Relaxed point defects in Cs2Ag2SnTe4 (C222)

Each is one defect in a periodic cell, named by the atoms that it adds and removes. Nearby atoms may have rearranged, and its site needn't be the most stable one. Unless it was free, the lattice is the bulk crystal's, which may come from another functional.

One Te vacancy (Ag12Cs12Sn6Te23, charge -2), loosely relaxed in r2SCAN+rVV10:
53
Lattice="0 0 -13.4386 10.2022 -7.3576 -6.7193 -10.2022 -7.3576 -6.7193" pbc="T T T"
Cs -1.793 -11.148 -21.824
Te 1.825 -12.957 -21.719
Ag -3.229 -7.502 -20.231
Ag -0.056 -14.492 -20.118
Ag 3.476 -7.179 -19.949
Te -1.416 -9.015 -18.697
Te 5.152 -8.977 -18.613
Te -5.163 -5.994 -18.583
Te -1.957 -13.15 -18.454
Te 1.646 -5.651 -18.537
Cs -5.081 -10.829 -18.419
Cs 1.813 -10.976 -18.336
Ag 6.76 -7.25 -17.046
Ag 0.074 -7.365 -16.895
Ag -6.877 -7.377 -16.754
Te -1.761 -5.89 -15.246
Cs -1.736 -10.787 -15.147
Cs -4.94 -3.726 -15.146
Te 1.738 -13.085 -15.003
Te -5.221 -8.937 -14.97
Te 1.612 -8.916 -15.026
Te 5.087 -5.888 -14.993
Cs 1.677 -3.874 -15.024
Ag -3.216 -7.417 -13.415
Sn 6.74 -7.414 -13.402
Sn -6.796 -7.278 -13.42
Ag 3.391 -7.593 -13.304
Sn 0.128 -7.105 -13.313
Te 5.325 -9.315 -11.979
Te -1.794 -12.879 -11.812
Cs 1.732 -11.027 -11.775
Te -5.094 -5.837 -11.82
Cs -1.736 -3.679 -11.815
Te 1.626 -1.502 -11.837
Te -1.528 -8.935 -11.742
Te 2.279 -6.176 -11.109
Ag -0.17 -7.097 -10.144
Ag 6.672 -7.607 -10.026
Ag -6.8 -7.288 -10.017
Te 4.409 -6.222 -8.969
Cs -5.026 -3.719 -8.516
Cs 1.591 -3.512 -8.365
Te -1.743 -1.35 -8.42
Te -5.217 -8.967 -8.327
Te -1.573 -5.703 -8.231
Sn 0.408 -7.525 -7.013
Sn 6.674 -7.13 -6.904
Sn -6.886 -7.4 -6.762
Ag 9.926 -7.212 -6.702
Te 1.717 -1.403 -5.1
Cs -1.581 -3.746 -5.019
Cs 5.026 -3.65 -4.991
Te -1.709 -1.606 -1.627

One Cs vacancy (Ag12Cs11Sn6Te24, charge -1), relaxed in r2SCAN+rVV10:
53
Lattice="0 0 -13.4386 10.2022 -7.3576 -6.7193 -10.2022 -7.3576 -6.7193" pbc="T T T"
Te -1.756 -13.241 -25.317
Cs -1.536 -11.066 -21.972
Cs 4.933 -11.003 -21.973
Te 1.782 -13.229 -21.762
Sn 6.748 -7.387 -20.166
Ag -3.366 -7.43 -20.118
Sn 0.014 -7.354 -20.106
Sn -6.833 -7.327 -20.126
Te -1.712 -13.147 -18.553
Te -1.572 -9.021 -18.554
Te 5.111 -8.942 -18.551
Te 1.614 -5.676 -18.585
Cs -5.03 -10.986 -18.462
Cs 1.711 -11.034 -18.496
Te -5.138 -5.845 -18.534
Ag 0.037 -7.331 -16.862
Ag -6.777 -7.434 -16.808
Ag 6.792 -7.385 -16.81
Te 1.736 -13.203 -15.063
Te 1.679 -8.852 -15.1
Cs 1.702 -3.686 -15.137
Cs -1.556 -11.037 -15.026
Cs 4.958 -11.039 -15.014
Te -5.186 -8.952 -14.974
Te -1.586 -5.818 -15.031
Te 5.291 -5.689 -15.031
Ag 3.411 -7.234 -13.501
Ag -0.016 -0.131 -13.504
Sn -6.81 -7.374 -13.374
Sn 0.043 -7.398 -13.416
Ag -3.417 -7.313 -13.402
Sn 6.843 -7.34 -13.436
Te 5.144 -8.84 -11.864
Te 1.601 -5.716 -11.864
Te 1.796 -1.641 -11.859
Te -1.641 -8.895 -11.818
Te -5.206 -5.712 -11.835
Cs -5.032 -11.032 -11.719
Cs -1.76 -3.708 -11.746
Ag -6.843 -7.351 -10.134
Ag -0.017 -7.277 -10.09
Ag 6.808 -7.333 -10.084
Cs 1.691 -3.671 -8.453
Te -5.214 -8.893 -8.322
Te 1.625 -8.852 -8.34
Te -1.619 -5.769 -8.25
Te 5.219 -5.708 -8.314
Te -1.824 -1.638 -8.323
Ag 3.399 -7.289 -6.727
Ag 0.008 -0.077 -6.732
Te 1.783 -1.677 -5.122
Cs -1.75 -3.659 -5.008
Te -1.879 -1.662 -1.608

One Ag vacancy (Ag11Cs12Sn6Te24, charge -1), relaxed in r2SCAN+rVV10:
53
Lattice="0 0 -13.4386 10.2022 -7.3576 -6.7193 -10.2022 -7.3576 -6.7193" pbc="T T T"
Te -1.738 -13.133 -25.218
Cs -1.74 -11.044 -21.85
Cs 5.076 -10.967 -21.896
Te 1.811 -13.18 -21.752
Ag -3.415 -7.365 -20.158
Sn -0.003 -7.36 -20.155
Ag 3.412 -7.366 -20.157
Te -1.819 -13.181 -18.561
Te 5.229 -8.862 -18.556
Te -5.231 -5.858 -18.558
Te 1.612 -5.773 -18.557
Cs 1.736 -11.035 -18.471
Te -1.617 -8.941 -18.549
Cs -5.078 -10.955 -18.427
Ag -6.749 -7.495 -16.76
Ag -0.012 -7.34 -16.785
Ag 6.75 -7.218 -16.761
Te 1.749 -13.111 -15.097
Cs -1.675 -11.136 -15.123
Te 1.591 -8.957 -15.056
Cs 1.666 -3.581 -15.128
Te -5.098 -8.994 -14.984
Te -1.599 -5.73 -15.029
Te 5.101 -5.711 -14.982
Sn -6.728 -7.359 -13.437
Ag -3.33 -7.357 -13.435
Sn -0.01 -7.362 -13.435
Ag 3.336 -7.367 -13.446
Sn 6.721 -7.359 -13.442
Te 5.1 -9.006 -11.9
Te -5.102 -5.713 -11.903
Cs 1.672 -11.12 -11.755
Te -1.608 -8.979 -11.83
Te 1.6 -5.756 -11.839
Te 1.755 -1.605 -11.775
Cs -1.654 -3.56 -11.749
Ag 6.735 -7.49 -10.123
Ag -0.007 -7.359 -10.098
Ag -6.748 -7.212 -10.119
Cs -5.084 -3.754 -8.455
Cs 1.731 -3.666 -8.414
Te -5.23 -8.859 -8.331
Te 1.609 -8.937 -8.332
Te 5.226 -5.855 -8.315
Te -1.614 -5.773 -8.32
Te -1.812 -1.532 -8.324
Sn -6.974 -7.36 -6.722
Sn 6.973 -7.363 -6.723
Ag -0.001 -0.003 -6.711
Te 1.815 -1.54 -5.117
Cs -1.726 -3.656 -5.036
Cs 5.096 -3.746 -4.99
Te -1.759 -1.601 -1.681

One Sn vacancy (Ag12Cs12Sn5Te24, charge -4), relaxed in r2SCAN+rVV10:
53
Lattice="0 0 -13.4386 10.2022 -7.3576 -6.7193 -10.2022 -7.3576 -6.7193" pbc="T T T"
Cs 5.136 -10.929 -21.875
Te 1.836 -13.197 -21.806
Cs -1.679 -11.07 -21.848
Ag -3.511 -7.419 -20.178
Ag -0.003 -14.647 -20.132
Sn -0.005 -7.37 -20.145
Ag 3.485 -7.439 -20.114
Sn 7.049 -7.369 -20.132
Te -1.65 -8.964 -18.616
Te 1.666 -5.81 -18.585
Te -1.873 -13.172 -18.519
Cs 1.613 -11.112 -18.533
Cs -5.135 -10.899 -18.466
Te 5.371 -8.892 -18.512
Te -5.346 -5.97 -18.516
Ag 6.884 -7.065 -16.863
Ag -6.928 -7.666 -16.824
Ag -0.005 -7.354 -16.409
Te 1.946 -9.016 -15.481
Te -2.016 -5.786 -15.457
Cs -1.648 -10.527 -15.02
Te -5.253 -9.077 -14.98
Te 5.151 -5.732 -15.016
Te 1.738 -12.706 -14.949
Cs 1.558 -4.196 -14.939
Ag -2.938 -7.395 -13.468
Ag 2.918 -7.426 -13.496
Ag 0.107 -14.522 -13.446
Sn -6.732 -7.36 -13.421
Sn 6.706 -7.373 -13.441
Te -1.704 -12.872 -11.916
Te 5.252 -9.126 -11.899
Te -5.194 -5.683 -11.884
Cs -1.555 -4.295 -11.93
Cs 1.627 -10.474 -11.834
Te 1.524 -1.724 -11.825
Te -1.949 -8.948 -11.469
Te 2.055 -5.829 -11.468
Ag 0.04 -7.371 -10.445
Ag 6.906 -7.659 -10.083
Ag -6.88 -6.983 -9.966
Cs -4.999 -3.726 -8.458
Te -5.382 -8.858 -8.373
Te 5.304 -5.985 -8.364
Cs 1.614 -3.692 -8.398
Te -1.765 -1.417 -8.403
Te 1.626 -8.962 -8.264
Te -1.654 -5.797 -8.262
Sn -7.11 -7.361 -6.741
Cs -1.574 -3.643 -5.052
Cs 5.057 -3.704 -4.989
Te 1.776 -1.398 -4.982
Te -1.52 -1.621 -1.576

One Sn vacancy (Ag12Cs12Sn5Te24, charge -3, atomic moments summing to 0.6 μB), loosely relaxed in r2SCAN+rVV10:
53
Lattice="0 0 -13.4386 10.2022 -7.3576 -6.7193 -10.2022 -7.3576 -6.7193" pbc="T T T"
Cs -1.717 -11.045 -21.895
Cs 5.148 -10.974 -21.914
Te 1.803 -13.187 -21.822
Ag -3.521 -7.429 -20.17
Ag 0 -14.654 -20.144
Sn -0.005 -7.362 -20.118
Ag 3.49 -7.427 -20.112
Te -1.657 -8.936 -18.584
Te 5.378 -8.934 -18.563
Te -1.834 -13.153 -18.535
Cs 1.661 -11.094 -18.492
Te -5.34 -5.941 -18.527
Te 1.684 -5.845 -18.526
Cs -5.15 -10.98 -18.434
Ag 6.872 -7.155 -16.871
Ag -6.927 -7.629 -16.829
Ag 0.023 -7.332 -16.378
Te 1.933 -9.033 -15.416
Te -1.957 -5.749 -15.389
Te 1.726 -12.764 -14.996
Cs -1.646 -10.638 -15.044
Te -5.26 -9.027 -14.988
Te 5.151 -5.793 -15.045
Cs 1.566 -4.083 -14.969
Ag -3.041 -7.421 -13.509
Ag 2.992 -7.354 -13.527
Sn 6.778 -7.373 -13.458
Ag 0.151 -14.54 -13.405
Sn -6.805 -7.36 -13.421
Te -1.682 -12.938 -11.861
Te 5.269 -9.055 -11.883
Te -5.201 -5.765 -11.855
Cs -1.602 -4.157 -11.936
Cs 1.666 -10.528 -11.84
Te 1.567 -1.753 -11.803
Te -1.832 -8.965 -11.608
Te 1.918 -5.813 -11.54
Ag -0.011 -7.352 -10.355
Ag 6.901 -7.572 -10.084
Ag -6.895 -7.056 -9.958
Cs -5.01 -3.717 -8.473
Cs 1.625 -3.684 -8.353
Te -1.726 -1.452 -8.412
Te -5.403 -8.908 -8.329
Te 1.626 -8.903 -8.289
Te 5.29 -5.913 -8.34
Te -1.664 -5.826 -8.276
Sn -7.092 -7.359 -6.723
Sn 7.021 -7.352 -6.718
Cs 5.061 -3.685 -4.978
Cs -1.597 -3.632 -5.034
Te 1.733 -1.433 -4.989
Te -1.52 -1.56 -1.613

One interstitial Te atom (Ag12Cs12Sn6Te25, charge -2), relaxed in r2SCAN+rVV10:
55
Lattice="0 0 -13.4386 10.2022 -7.3576 -6.7193 -10.2022 -7.3576 -6.7193" pbc="T T T"
Te -1.604 -12.945 -25.241
Cs -1.931 -11.005 -22.009
Cs 5.194 -10.738 -21.852
Te 1.971 -13.073 -21.829
Te 1.294 -9.252 -21.734
Sn -0.044 -7.377 -20.172
Ag 3.682 -7.55 -19.439
Te -1.61 -13 -18.808
Cs -5.058 -10.904 -18.797
Te -1.686 -8.913 -18.535
Te 1.646 -5.861 -18.543
Te -5.175 -5.822 -18.486
Cs 1.721 -10.997 -18.393
Te 5.312 -9.279 -18.157
Ag 7.024 -7.376 -17.089
Ag -0.127 -7.29 -16.795
Ag -6.766 -7.519 -16.75
Te 5.188 -5.886 -15.171
Cs 1.787 -3.788 -15.154
Cs -1.447 -10.938 -15.141
Te -5.1 -9.094 -15.1
Te -1.751 -5.713 -15.1
Te 1.809 -13.039 -15.019
Te 1.642 -8.763 -15.041
Cs 5.158 -10.975 -14.893
Ag -9.999 -7.306 -13.56
Sn 6.97 -7.314 -13.579
Sn -6.578 -7.298 -13.48
Sn -0.106 -7.265 -13.47
Ag -3.618 -7.238 -13.523
Ag 3.487 -7.341 -13.374
Te -1.814 -8.822 -11.927
Te -5.154 -5.434 -11.895
Te 1.796 -1.582 -11.918
Cs 1.741 -10.896 -11.759
Te 5.418 -8.714 -11.784
Cs -1.545 -3.645 -11.799
Te 1.606 -6.041 -11.658
Ag -6.75 -7.049 -10.222
Ag -0.278 -7.51 -9.984
Ag 7.351 -7.13 -10.001
Te 5.611 -5.232 -8.86
Te 3.543 -7.188 -8.761
Te -5.161 -8.716 -8.494
Cs 1.8 -3.638 -8.425
Te -1.576 -1.51 -8.443
Te -1.583 -5.646 -8.278
Sn 6.821 -7.319 -6.824
Sn -6.809 -7.301 -6.747
Ag -3.37 -7.268 -6.737
Ag 10.042 -7.301 -6.705
Cs 5.106 -3.836 -5.154
Cs -1.551 -3.53 -5.061
Te 1.901 -1.482 -5.125
Te -1.444 -1.62 -1.78

One interstitial Cs atom (Ag12Cs13Sn6Te24, charge +1), loosely relaxed in r2SCAN+rVV10:
55
Lattice="0 0 -13.4386 10.2022 -7.3576 -6.7193 -10.2022 -7.3576 -6.7193" pbc="T T T"
Te -1.636 -13.112 -25.097
Te 1.756 -13.087 -21.851
Cs -1.861 -10.908 -21.852
Te 1.321 -9.099 -21.377
Ag -0.053 -14.664 -20.297
Sn -6.801 -7.363 -19.997
Ag -3.336 -7.288 -20.03
Sn 6.917 -7.382 -19.902
Sn -0.134 -7.324 -19.89
Ag 3.385 -7.359 -19.741
Te -1.843 -13.085 -18.678
Cs -5.096 -10.978 -18.538
Te 5.182 -9.037 -18.487
Te -5.162 -5.721 -18.483
Te 1.605 -5.667 -18.48
Cs 1.639 -11.294 -18.375
Te -1.754 -8.985 -18.367
Ag -6.794 -7.381 -16.806
Ag 6.812 -7.369 -16.815
Ag -0.022 -7.339 -16.81
Te 1.629 -9.004 -15.163
Te -1.725 -5.706 -15.197
Cs 1.645 -3.434 -15.235
Cs -1.532 -11.165 -15.114
Te -5.149 -9.003 -15.117
Te 5.173 -5.705 -15.145
Cs -5.102 -3.745 -15.096
Te 1.758 -13.281 -14.961
Ag 3.397 -7.36 -13.771
Sn -0.12 -7.406 -13.706
Sn 6.906 -7.324 -13.699
Sn -6.795 -7.358 -13.613
Ag -3.344 -7.405 -13.573
Ag -0.041 -0.089 -13.311
Te 5.413 -9.08 -12.226
Te 1.375 -5.667 -12.215
Te -1.566 -8.973 -11.936
Te -5.161 -5.906 -11.924
Cs 1.708 -11.072 -11.818
Cs -1.809 -3.79 -11.762
Te 1.773 -1.673 -11.779
Cs -5.032 -10.768 -11.627
Ag -6.794 -7.355 -10.087
Ag -0.276 -7.382 -10.058
Ag 7.102 -7.298 -10.063
Cs 3.429 -7.355 -10.026
Cs -5.051 -3.931 -8.52
Te -1.673 -1.634 -8.49
Cs 1.696 -3.607 -8.365
Te -5.151 -8.789 -8.249
Te -1.553 -5.726 -8.221
Te 5.468 -5.568 -7.905
Te 1.765 -1.44 -5.206
Cs -1.574 -3.533 -5.044
Te -1.849 -1.607 -1.518

One interstitial Ag atom (Ag13Cs12Sn6Te24, charge +1), relaxed in r2SCAN+rVV10:
55
Lattice="0 0 -13.4386 10.2022 -7.3576 -6.7193 -10.2022 -7.3576 -6.7193" pbc="T T T"
Te -1.974 -13.185 -25.409
Cs -1.709 -11.143 -21.88
Te 1.753 -13.204 -21.716
Te -1.429 -8.898 -18.68
Te 5.108 -8.964 -18.617
Te -5.142 -5.854 -18.593
Te 1.691 -5.762 -18.621
Te -1.869 -13.073 -18.499
Cs 1.766 -11.081 -18.455
Cs -5.036 -10.802 -18.487
Ag -6.802 -7.362 -16.8
Ag 0.124 -7.356 -16.802
Ag 6.672 -7.355 -16.805
Cs -1.687 -10.927 -15.163
Te 1.719 -13.183 -15.061
Cs -5.034 -3.908 -15.114
Cs 1.749 -3.627 -15.15
Te 1.692 -8.952 -14.985
Te -5.146 -8.872 -15.011
Te 5.111 -5.752 -14.979
Te -1.429 -5.832 -14.913
Sn -6.795 -7.361 -13.384
Ag -3.286 -7.411 -13.381
Ag 3.403 -7.359 -13.351
Ag 10.091 -7.32 -13.384
Sn 0.155 -7.399 -13.288
Sn 6.65 -7.316 -13.296
Te 1.74 -1.507 -11.879
Cs 1.653 -11.255 -11.766
Te -1.526 -9.007 -11.774
Te -5.106 -5.839 -11.81
Cs -5.153 -10.97 -11.731
Te 5.079 -9.078 -11.726
Te 1.724 -5.636 -11.725
Cs -1.709 -3.569 -11.725
Ag -6.798 -7.357 -10.079
Ag 6.742 -7.353 -10.08
Ag 0.048 -7.35 -10.081
Ag 3.415 -7.335 -10.078
Te 1.725 -9.063 -8.443
Te -5.111 -8.884 -8.35
Te -1.536 -5.712 -8.375
Te 5.08 -5.623 -8.427
Cs -5.158 -3.726 -8.427
Cs 1.628 -3.442 -8.393
Te -1.971 -1.522 -8.211
Sn 6.643 -7.403 -6.869
Sn 0.147 -7.317 -6.864
Sn -6.799 -7.359 -6.775
Ag 3.408 -7.361 -6.816
Ag 10.092 -7.39 -6.778
Ag -3.287 -7.329 -6.772
Te 1.712 -1.523 -5.094
Cs -1.682 -3.764 -5.002
Te -1.869 -1.637 -1.667

One interstitial Sn atom (Ag12Cs12Sn7Te24, charge +2), loosely relaxed in r2SCAN+rVV10:
55
Lattice="0 0 -13.4386 10.2022 -7.3576 -6.7193 -10.2022 -7.3576 -6.7193" pbc="T T T"
Te -1.66 -13.136 -25.076
Cs -1.692 -11.03 -21.902
Te 1.673 -13.194 -21.798
Ag 10.153 -7.365 -20.111
Sn 7.024 -7.494 -19.879
Ag 3.576 -7.335 -19.876
Te -1.305 -8.928 -18.869
Te -1.892 -12.983 -18.479
Cs 1.78 -11.149 -18.474
Cs -4.932 -10.612 -18.475
Te -5.089 -5.862 -18.517
Te 5.23 -9.019 -18.412
Ag 0.15 -7.302 -16.975
Ag -6.816 -7.395 -16.796
Ag 6.714 -7.238 -16.704
Te -1.768 -5.968 -15.289
Te 1.662 -8.941 -15.175
Cs 1.684 -3.549 -15.237
Cs -1.593 -11.028 -15.101
Cs -5.076 -3.805 -15.099
Te 1.727 -13.124 -14.982
Te -5.29 -9.038 -14.991
Te 5.103 -5.579 -14.976
Sn -0.128 -7.46 -13.68
Ag 3.329 -7.296 -13.644
Ag -3.429 -7.492 -13.48
Sn -6.869 -7.354 -13.455
Ag 10.022 -7.26 -13.389
Sn 6.601 -7.141 -13.289
Te 1.405 -5.731 -12.116
Te -1.579 -8.986 -11.881
Te -5.164 -5.854 -11.888
Cs -1.834 -3.856 -11.885
Te 1.799 -1.598 -11.902
Cs 1.724 -11.129 -11.763
Cs -5.099 -10.848 -11.644
Te 4.923 -8.737 -11.556
Ag -0.128 -7.281 -10.178
Ag -6.852 -7.276 -10.062
Sn 3.447 -6.689 -10.026
Ag 6.988 -7.285 -9.911
Te 1.923 -8.736 -8.561
Te -5.107 -8.766 -8.372
Te -1.567 -5.621 -8.405
Cs -5.168 -3.804 -8.402
Cs 1.432 -3.23 -8.439
Te -2.116 -1.527 -8.052
Te 5.478 -5.75 -7.971
Sn 0.156 -7.158 -6.913
Ag -3.26 -7.289 -6.762
Sn -6.789 -7.322 -6.724
Te 1.706 -5.616 -5.259
Te 1.644 -1.411 -5.07
Cs -1.713 -3.676 -4.962
Te -1.753 -1.667 -1.553

One interstitial Sn atom (Ag12Cs12Sn7Te24, charge +1, atomic moments summing to 0.6 μB), relaxed in r2SCAN+rVV10:
55
Lattice="0 0 -13.4386 10.2022 -7.3576 -6.7193 -10.2022 -7.3576 -6.7193" pbc="T T T"
Te -1.651 -13.139 -25.081
Cs -1.712 -11.006 -21.896
Te 1.677 -13.155 -21.808
Ag 10.156 -7.377 -20.12
Sn 7.006 -7.463 -19.903
Ag 3.475 -7.309 -19.921
Te -1.395 -9.05 -18.72
Te -1.871 -12.912 -18.505
Cs 1.772 -11.133 -18.474
Cs -4.973 -10.673 -18.48
Te 5.193 -8.977 -18.452
Te -5.07 -5.861 -18.518
Ag 0.109 -7.329 -16.998
Ag -6.817 -7.368 -16.797
Ag 6.73 -7.269 -16.695
Te -1.763 -5.916 -15.276
Te 1.659 -8.93 -15.158
Cs 1.709 -3.57 -15.235
Cs -1.59 -11.041 -15.082
Cs -5.076 -3.793 -15.097
Te 1.758 -13.134 -14.978
Te -5.285 -8.997 -14.986
Te 5.128 -5.629 -14.985
Sn -0.141 -7.447 -13.677
Ag 3.373 -7.317 -13.605
Ag -3.416 -7.449 -13.483
Sn -6.881 -7.325 -13.462
Ag 9.981 -7.222 -13.427
Sn 6.697 -7.236 -13.318
Te 1.388 -5.738 -12.112
Te -1.592 -8.969 -11.873
Te -5.173 -5.836 -11.886
Te 1.809 -1.589 -11.895
Cs 1.723 -11.119 -11.778
Cs -1.818 -3.789 -11.844
Cs -5.124 -10.879 -11.639
Te 4.875 -8.75 -11.501
Ag -6.833 -7.292 -10.068
Ag -0.14 -7.284 -10.113
Ag 6.992 -7.254 -10.001
Sn 3.432 -6.697 -10.039
Te 1.96 -8.736 -8.612
Te -5.089 -8.773 -8.362
Te -1.622 -5.632 -8.399
Cs -5.146 -3.748 -8.397
Cs 1.493 -3.337 -8.41
Te -1.969 -1.579 -8.2
Te 5.459 -5.738 -7.997
Sn 0.088 -7.228 -6.828
Sn -6.763 -7.325 -6.717
Ag -3.19 -7.328 -6.72
Te 1.685 -5.602 -5.18
Te 1.629 -1.382 -5.087
Cs -1.712 -3.657 -5.01
Te -1.766 -1.632 -1.586

Te in place of one Cs atom (Ag12Cs11Sn6Te25, charge +1), relaxed in r2SCAN+rVV10:
54
Lattice="0 0 -13.4386 10.2022 -7.3576 -6.7193 -10.2022 -7.3576 -6.7193" pbc="T T T"
Te -1.686 -13.24 -25.267
Cs -1.629 -11.073 -21.912
Cs 5.038 -10.97 -21.9
Te 1.801 -13.05 -21.72
Ag 0.032 -14.645 -20.153
Sn -6.757 -7.322 -19.93
Te -1.782 -13.089 -18.571
Te -1.564 -8.921 -18.643
Te 5.291 -8.819 -18.629
Cs -5.082 -11.017 -18.487
Te -5.101 -5.702 -18.464
Cs 1.774 -10.971 -18.449
Te 1.642 -5.91 -18.402
Ag -6.824 -7.248 -16.787
Ag 0 -7.555 -16.703
Ag 6.74 -7.377 -16.738
Cs -2.184 -10.728 -15.501
Cs 1.712 -3.627 -15.115
Te -5.326 -8.893 -14.952
Te -1.571 -5.897 -14.987
Te 5.105 -5.83 -15.047
Te 1.73 -13.229 -14.925
Te 1.68 -9.083 -14.82
Ag -3.397 -7.454 -13.44
Sn 6.812 -7.352 -13.431
Ag -0.009 -0.318 -13.405
Sn -6.882 -7.275 -13.334
Sn 0.09 -7.301 -13.291
Ag 3.369 -7.319 -13.296
Te 0.404 -11.288 -13.148
Te -1.54 -9.101 -11.883
Te 5.19 -8.946 -11.865
Te -5.079 -5.766 -11.811
Te 1.674 -5.627 -11.76
Cs -1.702 -3.619 -11.746
Te 1.793 -1.624 -11.714
Ag 0.06 -7.386 -10.199
Ag -6.571 -7.417 -10.104
Ag 6.78 -7.333 -10.13
Te 1.66 -8.923 -8.424
Te -1.564 -5.812 -8.403
Te 5.092 -5.767 -8.389
Cs -5.039 -3.724 -8.376
Te -1.718 -1.515 -8.341
Te -5.188 -8.851 -8.213
Cs 1.642 -3.627 -8.242
Sn 6.854 -7.295 -6.907
Sn 0.091 -7.354 -6.784
Ag 3.367 -7.358 -6.743
Ag -3.356 -7.233 -6.679
Cs -1.646 -3.699 -5.061
Cs 5.038 -3.736 -4.977
Te 1.707 -1.444 -4.919
Te -1.763 -1.623 -1.723

Te in place of one Cs atom (Ag12Cs11Sn6Te25, charge -1), loosely relaxed in r2SCAN+rVV10:
54
Lattice="0 0 -13.4386 10.2022 -7.3576 -6.7193 -10.2022 -7.3576 -6.7193" pbc="T T T"
Cs 4.971 -10.956 -21.962
Cs -1.584 -11.194 -21.815
Te 1.89 -13.221 -21.712
Ag -3.319 -7.48 -20.124
Ag 3.484 -7.419 -20.132
Sn -6.79 -7.315 -20.085
Sn 6.577 -7.386 -20.018
Sn 0.053 -7.335 -20.04
Te 1.701 -5.63 -18.574
Te -1.793 -13.212 -18.525
Cs 1.712 -11.182 -18.454
Te 4.944 -9.184 -18.453
Te -1.556 -9.033 -18.499
Te -5.042 -5.827 -18.538
Ag 6.696 -7.407 -17
Ag 0.064 -7.253 -16.925
Ag -6.761 -7.355 -16.849
Te 1.638 -8.877 -15.154
Cs 1.634 -3.513 -15.198
Te 1.772 -13.221 -15.056
Cs -1.615 -11.151 -15.112
Cs 4.972 -11.038 -15.061
Te -5.165 -9.042 -15.117
Te 5.209 -5.757 -15.136
Te -1.581 -5.726 -15.125
Ag -3.302 -7.427 -13.798
Ag 3.361 -7.278 -13.56
Sn 0.099 -7.286 -13.547
Sn 6.767 -7.342 -13.481
Sn -6.692 -7.438 -13.415
Te -1.77 -13.045 -11.923
Te 5.085 -8.837 -11.904
Te 1.623 -5.621 -11.935
Te -4.862 -6.145 -11.778
Te 1.711 -1.518 -11.839
Cs -5.063 -11.005 -11.719
Te -1.375 -8.934 -11.716
Cs 5.111 -3.739 -11.734
Cs -1.773 -3.616 -11.749
Te 0.549 -10.919 -11.65
Ag -6.818 -7.41 -10.023
Ag 6.654 -7.328 -10.031
Ag 0.242 -7.1 -9.986
Cs 1.68 -3.62 -8.471
Te -1.809 -1.51 -8.409
Te 1.601 -8.887 -8.278
Te 5.067 -5.715 -8.326
Te -5.195 -8.984 -8.219
Te -1.587 -5.774 -8.245
Ag 10.087 -7.376 -6.812
Ag 0.001 -0.024 -6.757
Te 1.79 -1.591 -5.139
Cs -1.707 -3.51 -5.043
Te -1.97 -1.593 -1.563

Te in place of one Cs atom (Ag12Cs11Sn6Te25, charge -3), relaxed in r2SCAN+rVV10:
54
Lattice="0 0 -13.4386 10.2022 -7.3576 -6.7193 -10.2022 -7.3576 -6.7193" pbc="T T T"
Te -1.796 -13.195 -25.356
Te 1.883 -12.856 -22.18
Cs -1.571 -11.088 -22.014
Ag -3.15 -7.56 -20.174
Sn 0.046 -7.399 -20.072
Te -1.63 -13.153 -18.555
Cs 1.706 -10.995 -18.637
Te 5.064 -8.839 -18.555
Te -4.985 -6.01 -18.579
Cs -5.01 -10.9 -18.423
Te -1.648 -9.173 -18.439
Te 1.685 -5.631 -18.422
Ag 0.033 -7.413 -17.032
Ag -6.718 -7.393 -16.764
Ag 6.781 -7.319 -16.767
Cs -5.067 -3.747 -15.193
Te 1.777 -13.228 -15.11
Te 1.647 -8.897 -15.118
Te -1.594 -5.908 -15.071
Cs 1.725 -3.716 -15.077
Cs -1.628 -10.993 -15.022
Te -5.341 -8.949 -14.873
Te 5.279 -5.733 -14.92
Ag -9.999 -7.26 -13.526
Ag 3.416 -7.332 -13.473
Ag 0.013 -0.067 -13.482
Sn 0.026 -7.453 -13.409
Sn -7.128 -7.276 -13.393
Ag -3.553 -7.267 -13.434
Sn 6.835 -7.445 -13.316
Te 1.587 -5.764 -11.854
Te 1.813 -1.599 -11.865
Te 5.005 -9.064 -11.846
Te -1.763 -8.784 -11.79
Te -5.274 -5.686 -11.821
Cs -1.826 -3.777 -11.74
Te 2.181 -10.715 -10.936
Ag -6.885 -7.442 -10.306
Ag 6.784 -7.431 -10.248
Ag -0.136 -7.197 -9.992
Te 1.577 -8.96 -8.616
Te -5.158 -8.889 -8.403
Te 5.133 -5.84 -8.442
Cs -5.179 -3.75 -8.361
Cs 1.652 -3.707 -8.407
Te -1.654 -1.447 -8.37
Te -1.667 -5.661 -8.224
Sn 6.721 -7.359 -6.759
Ag 3.178 -7.282 -6.794
Sn -6.772 -7.347 -6.744
Cs -1.728 -3.678 -5.006
Cs 5.063 -3.707 -5.009
Te 1.634 -1.811 -5.003
Te -1.835 -1.584 -1.624
